Triclinic Li2MgSnSe3S from first principles

This crystal was modelled from Li2MgGeS4 (I-4; itself a constructed crystal) by replacing 75% of the S by Se in an ordered pattern, then replacing Ge by Sn.

We optimised the atoms and lattice with plane-wave r2SCAN in our DFT code. For comparison we relaxed it with the hybrid HSE06 (VASP) and PBEsol (our DFT code).

Computing times, on virtual CPUs of a shared AMD EPYC server
Method | k-points | One run
r2SCAN (our DFT code) | 5×5×6 | 4 min on 1 CPU
PBEsol (our DFT code) | 5×5×6 | 1.7 min on 1 CPU
B3LYP (our DFT code) | 3×3×3 | 2.1 min on 1 CPU
HSE06 (VASP) | 3×3×3 | not given
One run is the wall time to compute the 8-atom cell from scratch, at fixed geometry with those k-points, plus any analysis of its bands, orbitals and charges, which differs between methods. Semilocal runs correct the energies, forces and stresses of B3LYP (our DFT code) and HSE06 (VASP) for a coarse k-mesh, and a single run's time leaves them out.

The formation energy's elemental references include the S8 molecule. The HSE06 k-mesh is coarse, which can put its gap about 0.05 eV off.

The crystal is triclinic (P1). Its primitive cell in fractional coordinates:
a, b, c = 7.087, 7.055, 7.085 Å; α, β, γ = 130.81°, 130.55°, 72.35°
Li 0.9956 0.9926 0.9766
Li 0.2352 0.7539 0.5027
Mg 0.5125 0.5107 0.0177
Se 0.6329 0.1226 0.0041
Se 0.1244 0.6284 0.0017
Se 0.3768 0.3632 0.4967
S 0.8678 0.8831 0.4988
Sn 0.7551 0.2456 0.5018

Li has 1 S at 2.43 to 2.47 and 3 Se at 2.54 to 2.61 Å; Mg has 1 S at 2.45 and 3 Se at 2.56 to 2.57 Å; Sn has 1 S at 2.43 and 3 Se at 2.53 to 2.54 Å.

Property | r2SCAN | HSE06 | PBEsol
Band gap (eV) | 2.41 | 2.99 | 1.87
Formation energy (eV/atom) | −1.136 | −1.092 | −0.953
Volume per atom (Å³) | 24.89 | 24.83 | 24.48
Mean static permittivity | 7.2 | n/a | 7.9
Bulk modulus (GPa) | n/a | n/a | 33
Harmonic-mean electron mass (m_e) | 0.369 | n/a | 0.300

In r2SCAN the gap is direct; the valence edge is mainly Se p. Local-orbital PBEsol in the program CP2K has no result, as its relaxation didn't settle in 14 steps.

At 0 K, r2SCAN finds no imaginary vibration at the zone centre.